Relaxed structures: P2/c GdTaO4(001) on Pnma YScO3(100)

3 cells of GdTaO4(001) on 2 of YScO3(100), with [010] along [001]; the film is strained by +2.3% and −0.8% in the plane and −0.4% along its normal. The learned potential PET-MAD placed the film on the substrate, for up to three pairs of terminations. DFT then relaxed up to 6 Å on each side of the interface, with the rest of the substrate held and the rest of the film rigid, and the same atoms of each slab alone.

The strained slab of P2/c GdTaO4(001) alone (21 Gd, 84 O and 21 Ta atoms), relaxed in r2SCAN+rVV10:
126
Lattice="5.4169 0 0 0 15.7767 0 0 0 32" pbc="T T F"
O 0.141 8.814 6.992
O 5.026 11.568 7.047
O 5.364 4.142 7.072
O 5.059 14.945 7.098
O 2.765 1.099 7.228
O 3.083 6.127 7.221
Gd 1.235 2.512 8.136
Gd 1.578 7.566 8.067
Ta 4.704 10.038 8.06
Gd 0.727 13.165 8.143
Ta 4.204 5.024 8.172
Ta 3.832 15.732 8.189
O 3.103 9.134 8.567
O 2.72 14.28 8.711
O 2.961 3.742 8.84
O 5.141 6.429 9.237
O 4.948 1.236 9.272
O 0.314 9.219 9.577
O 4.853 11.544 9.585
O 0.115 3.984 9.697
O 5.28 14.528 9.687
O 2.005 11.899 9.828
O 2.137 1.209 9.918
O 2.271 6.513 9.992
Ta 0.804 0.123 10.741
Gd 3.676 13.233 10.71
Gd 3.818 2.761 10.776
Ta 0.92 5.411 10.769
Gd 3.874 8.059 10.758
Ta 0.91 10.743 10.792
O 2.151 9.481 11.502
O 2.03 14.71 11.501
O 2.13 4.213 11.556
O 0.171 1.495 11.984
O 0.168 6.775 11.973
O 0.22 12.002 12.112
O 4.936 4.383 12.181
O 4.918 9.623 12.161
O 4.873 14.891 12.177
O 3.017 1.709 12.64
O 3.017 6.968 12.64
O 3.017 12.227 12.64
Ta 4.173 0.442 13.411
Gd 1.255 3.119 13.403
Ta 4.173 5.701 13.411
Gd 1.255 8.378 13.403
Ta 4.173 10.96 13.411
Gd 1.255 13.637 13.403
O 2.939 4.529 14.182
O 2.939 9.788 14.182
O 2.939 15.047 14.182
O 4.932 1.824 14.673
O 4.932 7.083 14.673
O 4.932 12.342 14.673
O 0.119 4.698 14.761
O 0.119 9.957 14.761
O 0.119 15.216 14.761
O 2.111 1.991 15.254
O 2.111 7.25 15.254
O 2.111 12.508 15.254
Ta 0.875 0.82 16.024
Gd 3.797 3.4 16.035
Ta 0.875 6.079 16.024
Gd 3.797 8.659 16.035
Ta 0.875 11.338 16.024
Gd 3.797 13.917 16.035
O 2.032 4.814 16.797
O 2.032 10.073 16.797
O 2.032 15.332 16.797
O 0.19 2.139 17.311
O 0.19 7.398 17.311
O 0.19 12.657 17.311
O 4.856 5.015 17.39
O 4.856 10.274 17.39
O 4.856 15.533 17.39
O 3.017 2.342 17.907
O 3.017 7.601 17.907
O 3.017 12.86 17.907
Ta 4.173 1.075 18.677
Gd 1.255 3.753 18.669
Ta 4.173 6.334 18.677
Gd 1.255 9.011 18.669
Ta 4.173 11.593 18.677
Gd 1.255 14.27 18.669
O 2.939 5.162 19.449
O 2.939 10.421 19.449
O 2.939 15.68 19.449
O 4.949 2.455 19.875
O 4.949 7.714 19.875
O 4.949 12.973 19.875
O 0.113 0.061 20.067
O 0.113 5.319 20.067
O 0.113 10.578 20.067
O 2.132 2.618 20.497
O 2.132 7.877 20.497
O 2.132 13.135 20.497
Ta 0.896 1.455 21.276
Gd 3.807 4.051 21.294
Ta 0.896 6.713 21.276
Gd 3.807 9.31 21.294
Ta 0.896 11.972 21.276
Gd 3.807 14.569 21.294
O 2.114 0.236 22.075
O 2.114 5.495 22.075
O 2.114 10.754 22.075
O 0.08 2.819 22.37
O 0.08 8.077 22.37
O 0.08 13.336 22.37
O 4.993 0.328 22.819
O 4.993 5.587 22.819
O 4.993 10.845 22.819
O 2.891 3.027 23.177
O 2.891 8.286 23.177
O 2.891 13.545 23.177
Gd 1.237 4.277 23.847
Gd 1.237 9.536 23.847
Gd 1.237 14.795 23.847
Ta 4.026 1.675 23.901
Ta 4.026 6.934 23.901
Ta 4.026 12.193 23.901
O 2.836 0.547 24.748
O 2.836 5.805 24.748
O 2.836 11.064 24.748
O 5.212 2.583 24.963
O 5.212 7.842 24.963
O 5.212 13.101 24.963
